Relaxed structures from a DFT study of Ta at the Σ3 (110) twist grain boundary in bcc Mo

They can include metastable forms and reference structures, such as a clean host or a free molecule. Learned potentials proposed many of the starting structures, and made any amorphous part.

A periodic cell (Mo155Ta), relaxed in r2SCAN with the first 24 atoms held:
156
Lattice="7.7178 5.4573 0 -7.7178 5.4573 0 -1.2939 -1.0299 29.1011" pbc="T T T"
Mo -3.859 4.106 0.008
Mo 3.859 4.106 0.008
Mo -3.859 6.834 0.008
Mo 3.859 6.834 0.008
Mo -1.278 2.285 0.075
Mo 1.276 3.164 0.08
Mo -1.278 5.014 0.075
Mo 6.44 5.014 0.075
Mo -6.442 5.892 0.08
Mo 1.276 5.893 0.08
Mo -1.278 7.742 0.075
Mo 1.276 8.621 0.08
Mo -3.873 1.317 26.81
Mo 1.288 2.204 26.816
Mo -3.873 4.046 26.81
Mo 3.845 4.046 26.81
Mo -6.43 4.932 26.816
Mo 1.288 4.933 26.816
Mo -3.873 6.774 26.81
Mo 1.288 7.661 26.816
Mo -1.293 0.379 26.88
Mo -1.293 3.108 26.88
Mo -1.293 5.836 26.88
Mo -1.293 8.565 26.88
Mo 0 1.362 2.285
Mo 2.575 2.276 2.271
Mo -2.573 3.18 2.272
Mo 0 4.09 2.284
Mo -5.143 5.005 2.272
Mo 2.574 5.005 2.272
Mo -2.574 5.909 2.271
Mo 5.144 5.908 2.271
Mo 0 6.819 2.285
Mo 2.575 7.734 2.271
Mo -2.574 8.637 2.272
Mo 0 9.548 2.285
Mo -1.288 2.275 4.497
Mo 1.288 3.18 4.498
Mo -3.859 4.092 4.493
Mo 3.859 4.092 4.492
Mo -1.288 5.004 4.499
Mo 6.43 5.005 4.499
Mo -6.43 5.908 4.497
Mo 1.288 5.908 4.496
Mo -3.859 6.821 4.494
Mo 3.859 6.821 4.494
Mo -1.288 7.733 4.498
Mo 1.287 8.636 4.498
Mo 0 1.364 6.728
Mo 2.575 2.272 6.727
Mo -2.576 3.184 6.727
Mo -0.001 4.092 6.723
Mo -5.143 5 6.727
Mo 2.575 5 6.729
Mo -2.577 5.912 6.725
Mo 5.141 5.912 6.725
Mo -0.002 6.82 6.728
Mo 2.575 7.729 6.726
Mo -2.576 8.642 6.726
Mo -0.001 9.549 6.725
Mo -1.289 2.278 8.954
Mo 1.286 3.18 8.958
Mo -3.862 4.09 8.958
Mo 3.859 4.094 8.958
Mo -1.29 5.006 8.959
Mo 6.428 5.005 8.955
Mo -6.433 5.906 8.95
Mo 1.285 5.907 8.953
Mo -3.861 6.821 8.956
Mo 3.857 6.821 8.96
Mo -1.288 7.736 8.951
Mo 1.285 8.637 8.954
Mo -0.005 1.365 11.169
Mo 2.563 2.28 11.168
Mo -2.577 3.176 11.182
Mo -0.002 4.094 11.171
Mo -5.148 5.004 11.185
Mo 2.573 5.008 11.183
Mo -2.568 5.903 11.167
Mo 5.144 5.911 11.18
Mo 0.001 6.823 11.169
Mo 2.569 7.73 11.18
Mo -2.576 8.636 11.185
Mo -0.003 9.551 11.163
Mo -1.275 2.294 13.38
Mo 1.276 3.172 13.384
Mo 3.857 4.108 13.45
Mo -1.278 5.021 13.38
Mo 6.443 5.029 13.381
Mo -6.463 5.888 13.381
Mo 1.274 5.898 13.385
Mo 3.857 6.807 13.449
Mo -1.258 7.76 13.378
Mo 1.272 8.62 13.385
Mo -3.86 4.048 13.45
Ta -3.862 6.804 13.461
Mo -0.01 1.317 15.688
Mo -2.583 2.213 15.749
Mo -0.005 4.042 15.685
Mo -2.586 4.942 15.75
Mo 5.133 4.948 15.747
Mo 0.002 6.768 15.687
Mo -0.003 9.501 15.686
Mo -5.142 3.101 15.753
Mo 2.576 3.106 15.757
Mo -5.15 5.83 15.768
Mo 2.574 5.835 15.756
Mo -2.574 7.68 15.765
Mo -1.288 0.388 17.949
Mo -1.289 3.117 17.948
Mo -6.437 4.943 17.944
Mo 1.28 4.943 17.949
Mo 1.279 7.671 17.948
Mo -1.29 8.574 17.944
Mo 1.277 2.217 17.951
Mo -3.86 4.025 17.96
Mo 3.854 4.03 17.961
Mo -1.287 5.842 17.95
Mo -3.862 6.756 17.963
Mo 3.856 6.756 17.958
Mo -0.006 1.3 20.161
Mo -2.574 2.213 20.17
Mo -5.152 3.117 20.168
Mo 2.566 3.117 20.17
Mo -0.006 4.03 20.165
Mo -2.575 4.942 20.17
Mo 5.144 4.942 20.168
Mo -5.151 5.846 20.169
Mo 2.566 5.846 20.17
Mo -0.007 6.76 20.161
Mo -2.575 7.671 20.171
Mo -0.006 9.487 20.166
Mo -1.291 0.391 22.405
Mo -3.863 1.304 22.398
Mo 1.278 2.207 22.398
Mo -1.291 3.119 22.404
Mo -3.863 4.032 22.398
Mo 3.855 4.032 22.398
Mo -6.44 4.936 22.397
Mo 1.277 4.936 22.397
Mo -1.291 5.848 22.405
Mo -3.863 6.761 22.398
Mo 1.278 7.663 22.399
Mo -1.291 8.577 22.403
Mo -0.008 1.303 24.619
Mo -2.577 2.206 24.619
Mo -5.153 3.122 24.608
Mo 2.565 3.121 24.608
Mo -7.726 4.032 24.619
Mo -0.008 4.032 24.619
Mo -2.576 4.935 24.619
Mo 5.141 4.935 24.619
Mo 2.565 5.85 24.608
Mo -5.153 5.85 24.608
Mo -0.008 6.761 24.619
Mo -2.577 7.664 24.619

A periodic cell (Mo155Ta), relaxed in r2SCAN with the first 24 atoms held:
156
Lattice="7.7178 5.4573 0 -7.7178 5.4573 0 -1.2939 -1.0299 29.1011" pbc="T T T"
Mo -3.859 4.106 0.008
Mo 3.859 4.106 0.008
Mo -3.859 6.834 0.008
Mo 3.859 6.834 0.008
Mo -1.278 2.285 0.075
Mo 1.276 3.164 0.08
Mo -1.278 5.014 0.075
Mo 6.44 5.014 0.075
Mo -6.442 5.892 0.08
Mo 1.276 5.893 0.08
Mo -1.278 7.742 0.075
Mo 1.276 8.621 0.08
Mo -3.873 1.317 26.81
Mo 1.288 2.204 26.816
Mo -3.873 4.046 26.81
Mo 3.845 4.046 26.81
Mo -6.43 4.932 26.816
Mo 1.288 4.933 26.816
Mo -3.873 6.774 26.81
Mo 1.288 7.661 26.816
Mo -1.293 0.379 26.88
Mo -1.293 3.108 26.88
Mo -1.293 5.836 26.88
Mo -1.293 8.565 26.88
Mo 0 1.362 2.285
Mo 2.575 2.276 2.271
Mo -2.573 3.18 2.272
Mo 0 4.09 2.284
Mo -5.143 5.005 2.271
Mo 2.575 5.005 2.271
Mo -2.574 5.909 2.271
Mo 5.144 5.909 2.271
Mo 0 6.819 2.285
Mo 2.575 7.734 2.271
Mo -2.574 8.638 2.271
Mo 0 9.547 2.284
Mo -1.288 2.276 4.498
Mo 1.288 3.179 4.498
Mo -3.859 4.092 4.493
Mo 3.859 4.092 4.493
Mo -1.288 5.004 4.499
Mo 6.43 5.004 4.499
Mo -6.43 5.908 4.497
Mo 1.288 5.908 4.497
Mo -3.859 6.821 4.493
Mo 3.859 6.821 4.493
Mo -1.287 7.733 4.498
Mo 1.288 8.637 4.498
Mo -0.001 1.364 6.727
Mo 2.575 2.272 6.726
Mo -2.576 3.184 6.726
Mo 0 4.093 6.726
Mo -5.143 5.001 6.728
Mo 2.575 5.001 6.727
Mo -2.576 5.913 6.724
Mo 5.142 5.912 6.725
Mo 0 6.821 6.727
Mo 2.575 7.729 6.725
Mo -2.576 8.641 6.726
Mo 0 9.549 6.726
Mo -1.288 2.276 8.954
Mo 1.287 3.18 8.953
Mo -3.86 4.092 8.956
Mo 3.858 4.092 8.958
Mo -1.289 5.004 8.956
Mo 6.429 5.005 8.954
Mo -6.431 5.909 8.953
Mo 1.287 5.909 8.953
Mo -3.861 6.82 8.961
Mo 3.858 6.822 8.961
Mo -1.289 7.733 8.953
Mo 1.287 8.638 8.955
Mo -0.001 1.366 11.164
Mo 2.575 2.278 11.179
Mo -2.575 3.18 11.185
Mo 0 4.096 11.167
Mo -5.147 5.004 11.186
Mo 2.572 5.004 11.181
Mo -2.576 5.908 11.18
Mo 5.14 5.906 11.178
Mo -0.002 6.823 11.169
Mo 2.573 7.733 11.18
Mo -2.575 8.637 11.18
Mo -0.003 9.549 11.166
Mo -1.286 2.297 13.363
Mo 1.275 3.172 13.379
Mo -3.859 4.078 13.443
Mo 3.857 4.079 13.445
Mo -1.278 5.025 13.377
Mo 6.44 5.02 13.373
Mo -6.431 5.892 13.365
Mo 1.278 5.901 13.38
Mo -3.854 6.81 13.443
Mo 3.853 6.804 13.442
Mo -1.279 7.749 13.374
Mo 1.277 8.623 13.381
Ta -0.005 1.316 15.67
Mo -2.607 2.226 15.747
Mo -5.139 3.096 15.749
Mo -0.004 4.072 15.68
Mo -2.589 4.95 15.744
Mo 5.134 4.941 15.744
Mo -0.005 6.772 15.681
Mo -2.587 7.673 15.743
Mo -0.005 9.472 15.681
Mo 2.575 3.104 15.751
Mo -5.121 5.822 15.753
Mo 2.577 5.831 15.75
Mo -1.291 3.116 17.945
Mo -6.438 4.943 17.943
Mo 1.278 4.947 17.947
Mo -1.292 5.848 17.949
Mo 1.281 7.668 17.949
Mo -1.288 8.57 17.946
Mo -1.298 0.384 17.961
Mo 1.288 2.219 17.962
Mo -3.863 4.027 17.964
Mo 3.856 4.027 17.956
Mo -3.86 6.755 17.959
Mo 3.852 6.756 17.958
Mo -0.006 1.301 20.167
Mo -2.577 2.216 20.173
Mo -5.152 3.116 20.169
Mo 2.565 3.116 20.165
Mo -0.008 4.032 20.165
Mo -2.575 4.942 20.17
Mo 5.144 4.942 20.165
Mo -5.15 5.842 20.172
Mo 2.567 5.843 20.17
Mo -0.006 6.758 20.163
Mo -2.576 7.673 20.171
Mo -0.004 9.485 20.165
Mo -1.291 0.391 22.404
Mo -3.863 1.303 22.396
Mo 1.277 2.207 22.398
Mo -1.291 3.12 22.404
Mo -3.863 4.032 22.4
Mo 3.854 4.032 22.401
Mo -6.44 4.935 22.397
Mo 1.277 4.935 22.396
Mo -1.291 5.848 22.405
Mo -3.864 6.761 22.396
Mo 1.278 7.664 22.398
Mo -1.291 8.577 22.402
Mo -0.008 1.303 24.618
Mo -2.576 2.206 24.62
Mo -5.152 3.121 24.608
Mo 2.565 3.121 24.608
Mo -7.726 4.032 24.62
Mo -0.008 4.032 24.62
Mo -2.577 4.936 24.619
Mo 5.141 4.935 24.619
Mo -5.153 5.85 24.609
Mo 2.564 5.851 24.61
Mo -0.008 6.761 24.618
Mo -2.576 7.663 24.621

A periodic cell (Mo155Ta), relaxed in r2SCAN with the first 24 atoms held:
156
Lattice="7.7178 5.4573 0 -7.7178 5.4573 0 -1.2939 -1.0299 29.1011" pbc="T T T"
Mo -3.859 4.106 0.008
Mo 3.859 4.106 0.008
Mo -3.859 6.834 0.008
Mo 3.859 6.834 0.008
Mo -1.278 2.285 0.075
Mo 1.276 3.164 0.08
Mo -1.278 5.014 0.075
Mo 6.44 5.014 0.075
Mo -6.442 5.892 0.08
Mo 1.276 5.893 0.08
Mo -1.278 7.742 0.075
Mo 1.276 8.621 0.08
Mo -3.873 1.317 26.81
Mo 1.288 2.204 26.816
Mo -3.873 4.046 26.81
Mo 3.845 4.046 26.81
Mo -6.43 4.932 26.816
Mo 1.288 4.933 26.816
Mo -3.873 6.774 26.81
Mo 1.288 7.661 26.816
Mo -1.293 0.379 26.88
Mo -1.293 3.108 26.88
Mo -1.293 5.836 26.88
Mo -1.293 8.565 26.88
Mo -0.001 1.366 2.285
Mo 2.573 2.281 2.27
Mo -2.575 3.185 2.271
Mo -0.001 4.095 2.284
Mo -5.144 5.01 2.271
Mo 2.574 5.01 2.271
Mo -2.575 5.914 2.271
Mo 5.143 5.914 2.271
Mo -0.001 6.824 2.285
Mo 2.573 7.739 2.271
Mo -2.575 8.642 2.271
Mo -0.001 9.552 2.284
Mo -1.291 2.285 4.498
Mo 1.285 3.189 4.497
Mo -3.862 4.101 4.492
Mo 3.856 4.101 4.492
Mo -1.29 5.013 4.499
Mo 6.427 5.014 4.498
Mo -6.433 5.918 4.497
Mo 1.285 5.917 4.497
Mo -3.861 6.83 4.492
Mo 3.856 6.83 4.493
Mo -1.29 7.742 4.498
Mo 1.285 8.646 4.497
Mo -0.005 1.377 6.725
Mo 2.57 2.286 6.727
Mo -2.58 3.197 6.725
Mo -0.005 4.107 6.725
Mo -5.146 5.014 6.727
Mo 2.571 5.015 6.727
Mo -2.58 5.926 6.724
Mo 5.137 5.926 6.723
Mo -0.005 6.835 6.726
Mo 2.571 7.743 6.727
Mo -2.58 8.655 6.724
Mo -0.005 9.564 6.725
Mo -1.295 2.295 8.953
Mo 1.281 3.197 8.954
Mo -3.866 4.11 8.958
Mo 3.853 4.111 8.957
Mo -1.293 5.023 8.955
Mo 6.424 5.023 8.955
Mo -6.438 5.926 8.951
Mo 1.282 5.926 8.954
Mo -3.865 6.84 8.957
Mo 3.852 6.839 8.96
Mo -1.293 7.751 8.951
Mo 1.281 8.655 8.952
Mo -0.008 1.387 11.169
Mo 2.567 2.302 11.173
Mo -2.583 3.202 11.183
Mo -0.007 4.118 11.169
Mo -5.15 5.023 11.173
Mo 2.565 5.026 11.184
Mo -2.579 5.931 11.173
Mo 5.133 5.929 11.181
Mo -0.004 6.849 11.171
Mo 2.564 7.754 11.184
Mo -2.582 8.659 11.179
Mo -0.01 9.57 11.165
Mo -6.473 5.938 13.341
Mo -1.294 2.329 13.375
Mo 1.269 3.195 13.386
Mo -3.866 4.1 13.439
Mo 3.851 4.093 13.444
Mo 6.426 5.048 13.374
Mo -1.28 5.055 13.368
Mo 1.273 5.924 13.388
Mo -3.854 6.824 13.424
Mo 3.852 6.823 13.444
Mo -1.278 7.779 13.374
Mo 1.275 8.666 13.391
Mo -0.039 1.311 15.686
Mo -2.588 2.188 15.743
Mo -0.014 4.038 15.682
Mo -2.57 4.909 15.742
Mo 5.126 4.923 15.742
Ta -5.158 5.789 15.727
Mo -0.014 6.762 15.681
Mo -2.595 7.651 15.736
Mo -0.018 9.49 15.68
Mo -5.148 3.04 15.759
Mo 2.57 3.101 15.755
Mo 2.57 5.805 15.757
Mo -1.298 0.372 17.948
Mo 1.273 2.197 17.941
Mo -1.294 5.827 17.947
Mo 1.271 7.649 17.95
Mo -1.296 8.557 17.945
Mo -1.295 3.099 17.954
Mo -3.868 4.007 17.954
Mo 3.85 4.011 17.957
Mo -6.452 4.92 17.964
Mo 1.27 4.929 17.951
Mo -3.86 6.742 17.973
Mo 3.853 6.731 17.963
Mo -0.012 1.29 20.167
Mo -2.579 2.2 20.171
Mo -5.154 3.1 20.17
Mo 2.56 3.105 20.171
Mo -0.011 4.016 20.163
Mo -2.577 4.925 20.175
Mo 5.14 4.926 20.172
Mo -5.156 5.832 20.171
Mo 2.562 5.831 20.169
Mo -0.013 6.747 20.164
Mo -2.58 7.656 20.165
Mo -0.011 9.474 20.16
Mo -1.294 0.381 22.402
Mo -3.866 1.294 22.399
Mo 1.274 2.198 22.398
Mo -1.294 3.109 22.406
Mo -3.867 4.022 22.398
Mo 3.851 4.022 22.396
Mo -6.443 4.926 22.398
Mo 1.274 4.926 22.399
Mo -1.296 5.838 22.401
Mo -3.867 6.751 22.398
Mo 1.274 7.655 22.397
Mo -1.294 8.567 22.408
Mo -0.01 1.298 24.62
Mo -2.578 2.201 24.619
Mo -5.155 3.116 24.609
Mo 2.563 3.116 24.609
Mo -7.727 4.027 24.619
Mo -0.01 4.027 24.619
Mo -2.578 4.93 24.62
Mo 5.139 4.93 24.621
Mo -5.155 5.845 24.607
Mo 2.563 5.845 24.607
Mo -0.009 6.756 24.622
Mo -2.578 7.659 24.619

A periodic cell (Mo155Ta), relaxed in r2SCAN with the first 24 atoms held:
156
Lattice="7.7178 5.4573 0 -7.7178 5.4573 0 -1.2939 -1.0299 29.1011" pbc="T T T"
Mo -3.859 4.106 0.008
Mo 3.859 4.106 0.008
Mo -3.859 6.834 0.008
Mo 3.859 6.834 0.008
Mo -1.278 2.285 0.075
Mo 1.276 3.164 0.08
Mo -1.278 5.014 0.075
Mo 6.44 5.014 0.075
Mo -6.442 5.892 0.08
Mo 1.276 5.893 0.08
Mo -1.278 7.742 0.075
Mo 1.276 8.621 0.08
Mo -3.873 1.317 26.81
Mo 1.288 2.204 26.816
Mo -3.873 4.046 26.81
Mo 3.845 4.046 26.81
Mo -6.43 4.932 26.816
Mo 1.288 4.933 26.816
Mo -3.873 6.774 26.81
Mo 1.288 7.661 26.816
Mo -1.293 0.379 26.88
Mo -1.293 3.108 26.88
Mo -1.293 5.836 26.88
Mo -1.293 8.565 26.88
Mo -0.001 1.366 2.285
Mo 2.573 2.281 2.27
Mo -2.575 3.185 2.272
Mo -0.001 4.095 2.284
Mo -5.144 5.01 2.272
Mo 2.574 5.01 2.272
Mo -2.575 5.914 2.271
Mo 5.143 5.914 2.271
Mo -0.001 6.824 2.286
Mo 2.574 7.739 2.271
Mo -2.575 8.642 2.272
Mo -0.001 9.552 2.284
Mo -1.29 2.285 4.498
Mo 1.285 3.189 4.498
Mo -3.861 4.101 4.492
Mo 3.857 4.101 4.49
Mo -1.29 5.014 4.5
Mo 6.428 5.014 4.499
Mo -6.433 5.917 4.495
Mo 1.285 5.917 4.497
Mo -3.861 6.83 4.493
Mo 3.856 6.829 4.493
Mo -1.29 7.742 4.498
Mo 1.285 8.646 4.498
Mo -0.004 1.378 6.728
Mo 2.571 2.286 6.724
Mo -2.58 3.197 6.725
Mo -0.004 4.106 6.726
Mo -5.146 5.015 6.729
Mo 2.57 5.014 6.73
Mo -2.579 5.926 6.724
Mo 5.138 5.925 6.724
Mo -0.005 6.835 6.726
Mo 2.571 7.744 6.726
Mo -2.58 8.654 6.726
Mo -0.004 9.564 6.725
Mo 1.283 5.93 8.949
Mo -1.295 2.292 8.952
Mo 1.281 3.2 8.958
Mo -3.865 4.108 8.956
Mo 3.851 4.108 8.959
Mo -1.293 5.022 8.952
Mo 6.424 5.023 8.955
Mo -6.434 5.929 8.952
Mo -3.865 6.839 8.963
Mo 3.853 6.839 8.96
Mo -1.291 7.754 8.953
Mo 1.282 8.655 8.952
Mo -0.007 1.386 11.17
Mo 2.566 2.296 11.184
Mo -2.582 3.201 11.187
Mo 0.002 4.112 11.154
Mo -5.155 5.025 11.181
Mo 2.567 5.026 11.182
Mo -2.589 5.937 11.165
Mo 5.132 5.927 11.178
Mo -0.008 6.847 11.173
Mo 2.567 7.755 11.175
Mo -2.584 8.664 11.18
Mo -0.004 9.58 11.164
Mo -1.283 2.302 13.376
Mo 1.267 3.197 13.391
Mo -3.893 4.086 13.443
Mo 3.848 4.091 13.449
Ta -1.293 5.071 13.404
Mo 6.435 5.055 13.374
Mo -6.448 5.925 13.386
Mo 1.291 5.938 13.385
Mo 3.848 6.815 13.448
Mo -1.283 7.82 13.373
Mo 1.274 8.659 13.385
Mo -3.874 6.822 13.45
Mo -0.007 1.3 15.687
Mo -2.59 2.192 15.742
Mo 0.004 4.028 15.705
Mo 5.131 4.92 15.74
Mo -0.006 6.751 15.693
Mo -2.584 7.635 15.736
Mo -0.009 9.485 15.687
Mo -5.156 3.069 15.755
Mo 2.578 3.077 15.757
Mo -2.614 4.909 15.786
Mo -5.154 5.808 15.755
Mo 2.576 5.801 15.762
Mo -1.294 0.369 17.945
Mo 1.276 2.195 17.95
Mo -6.443 4.925 17.948
Mo 1.276 7.652 17.945
Mo -1.294 8.556 17.945
Mo -1.291 3.093 17.956
Mo -3.866 4.008 17.957
Mo 3.856 4.003 17.956
Mo 1.279 4.922 17.956
Mo -1.29 5.829 17.956
Mo -3.868 6.74 17.962
Mo 3.853 6.735 17.957
Mo -0.008 1.285 20.165
Mo -2.578 2.2 20.169
Mo -5.156 3.101 20.17
Mo 2.565 3.102 20.171
Mo -0.008 4.014 20.166
Mo -2.578 4.928 20.172
Mo 5.141 4.928 20.17
Mo -5.154 5.83 20.168
Mo 2.565 5.83 20.167
Mo -0.009 6.744 20.164
Mo -2.577 7.657 20.171
Mo -0.009 9.473 20.162
Mo -1.293 0.381 22.403
Mo -3.865 1.293 22.399
Mo 1.276 2.196 22.398
Mo -1.293 3.109 22.404
Mo -3.865 4.023 22.399
Mo 3.853 4.022 22.398
Mo -6.443 4.926 22.399
Mo 1.276 4.926 22.399
Mo -1.292 5.839 22.404
Mo -3.865 6.751 22.399
Mo 1.277 7.655 22.397
Mo -1.293 8.567 22.404
Mo -0.009 1.299 24.619
Mo -2.577 2.201 24.619
Mo -5.154 3.116 24.608
Mo 2.564 3.116 24.608
Mo -7.727 4.027 24.619
Mo -0.009 4.027 24.619
Mo -2.578 4.929 24.62
Mo 5.141 4.93 24.619
Mo -5.154 5.845 24.608
Mo 2.564 5.845 24.607
Mo -0.009 6.755 24.619
Mo -2.577 7.659 24.619

A periodic cell (Mo155Ta), relaxed in r2SCAN with the first 24 atoms held:
156
Lattice="7.7178 5.4573 0 -7.7178 5.4573 0 -1.2939 -1.0299 29.1011" pbc="T T T"
Mo -3.859 4.106 0.008
Mo 3.859 4.106 0.008
Mo -3.859 6.834 0.008
Mo 3.859 6.834 0.008
Mo -1.278 2.285 0.075
Mo 1.276 3.164 0.08
Mo -1.278 5.014 0.075
Mo 6.44 5.014 0.075
Mo -6.442 5.892 0.08
Mo 1.276 5.893 0.08
Mo -1.278 7.742 0.075
Mo 1.276 8.621 0.08
Mo -3.873 1.317 26.81
Mo 1.288 2.204 26.816
Mo -3.873 4.046 26.81
Mo 3.845 4.046 26.81
Mo -6.43 4.932 26.816
Mo 1.288 4.933 26.816
Mo -3.873 6.774 26.81
Mo 1.288 7.661 26.816
Mo -1.293 0.379 26.88
Mo -1.293 3.108 26.88
Mo -1.293 5.836 26.88
Mo -1.293 8.565 26.88
Mo 0 1.363 2.285
Mo 2.574 2.278 2.271
Mo -2.574 3.181 2.271
Mo 0 4.091 2.285
Mo -5.143 5.006 2.271
Mo 2.575 5.006 2.271
Mo -2.574 5.91 2.271
Mo 5.144 5.91 2.271
Mo 0 6.82 2.285
Mo 2.574 7.735 2.271
Mo -2.574 8.639 2.271
Mo 0 9.549 2.285
Mo -1.288 2.278 4.499
Mo 1.287 3.182 4.498
Mo -3.86 4.094 4.493
Mo 3.858 4.094 4.493
Mo -1.288 5.007 4.499
Mo 6.429 5.007 4.499
Mo -6.431 5.911 4.498
Mo 1.287 5.911 4.498
Mo -3.859 6.823 4.493
Mo 3.858 6.823 4.493
Mo -1.288 7.735 4.498
Mo 1.287 8.639 4.498
Mo -0.002 1.367 6.726
Mo 2.574 2.276 6.727
Mo -2.577 3.187 6.726
Mo -0.002 4.096 6.726
Mo -5.144 5.004 6.727
Mo 2.574 5.005 6.727
Mo -2.577 5.916 6.725
Mo 5.141 5.916 6.725
Mo -0.001 6.825 6.726
Mo 2.574 7.733 6.727
Mo -2.577 8.645 6.725
Mo -0.002 9.553 6.726
Mo -1.291 2.281 8.954
Mo 1.285 3.185 8.953
Mo -3.862 4.097 8.959
Mo 3.856 4.097 8.959
Mo -1.29 5.01 8.954
Mo 6.428 5.01 8.954
Mo -6.433 5.914 8.953
Mo 1.285 5.914 8.953
Mo -3.862 6.826 8.959
Mo 3.856 6.826 8.96
Mo -1.29 7.738 8.954
Mo 1.285 8.643 8.953
Mo -0.003 1.372 11.168
Mo 2.57 2.281 11.181
Mo -2.577 3.186 11.181
Mo -0.003 4.1 11.167
Mo -5.148 5.009 11.181
Mo 2.57 5.009 11.181
Mo -2.578 5.913 11.18
Mo 5.14 5.914 11.181
Mo -0.003 6.831 11.166
Mo 2.572 7.74 11.181
Mo -2.578 8.643 11.18
Mo -0.003 9.558 11.167
Mo -1.28 2.301 13.375
Mo 1.272 3.177 13.379
Mo -3.861 4.083 13.449
Mo 3.857 4.083 13.443
Mo -1.274 5.033 13.367
Mo 6.438 5.029 13.373
Mo -6.444 5.904 13.378
Mo 1.28 5.905 13.374
Mo -3.864 6.812 13.439
Mo 3.857 6.811 13.445
Mo -1.283 7.759 13.368
Mo 1.275 8.633 13.381
Mo -0.004 1.31 15.676
Mo -2.587 2.206 15.74
Mo -5.144 3.098 15.748
Mo 2.574 3.098 15.74
Mo -0.005 4.043 15.673
Mo -2.597 4.932 15.717
Mo 5.13 4.941 15.737
Mo -5.147 5.827 15.744
Mo 2.577 5.826 15.743
Mo 0.008 6.772 15.657
Mo -2.587 7.671 15.736
Mo -0.005 9.501 15.675
Mo -1.29 0.383 17.942
Mo 1.282 2.206 17.941
Mo -1.292 3.092 17.943
Mo -6.44 4.939 17.941
Mo 1.3 4.93 17.944
Ta -1.29 5.838 17.938
Mo 1.278 7.667 17.942
Mo -1.29 8.588 17.94
Mo -3.863 4.022 17.951
Mo 3.85 4.029 17.951
Mo -3.884 6.759 17.952
Mo 3.854 6.751 17.952
Mo -0.005 1.295 20.163
Mo -2.576 2.206 20.168
Mo -5.151 3.114 20.164
Mo 2.566 3.113 20.172
Mo -0.005 4.024 20.162
Mo -2.585 4.935 20.183
Mo 5.14 4.942 20.169
Mo -5.156 5.842 20.168
Mo 2.568 5.843 20.169
Mo 0.004 6.761 20.179
Mo -2.577 7.67 20.167
Mo -0.007 9.488 20.161
Mo -1.291 0.388 22.403
Mo -3.864 1.303 22.397
Mo 1.277 2.204 22.398
Mo -1.29 3.116 22.405
Mo -3.863 4.03 22.394
Mo 3.854 4.03 22.398
Mo -6.44 4.932 22.396
Mo 1.278 4.931 22.4
Mo -1.292 5.846 22.407
Mo -3.865 6.761 22.4
Mo 1.276 7.662 22.393
Mo -1.293 8.577 22.405
Mo -0.008 1.302 24.619
Mo -2.576 2.206 24.618
Mo -5.153 3.121 24.611
Mo 2.565 3.121 24.61
Mo -7.726 4.03 24.618
Mo -0.008 4.03 24.619
Mo -2.576 4.934 24.619
Mo 5.141 4.935 24.619
Mo -5.152 5.849 24.607
Mo 2.564 5.85 24.607
Mo -0.009 6.76 24.619
Mo -2.577 7.663 24.619
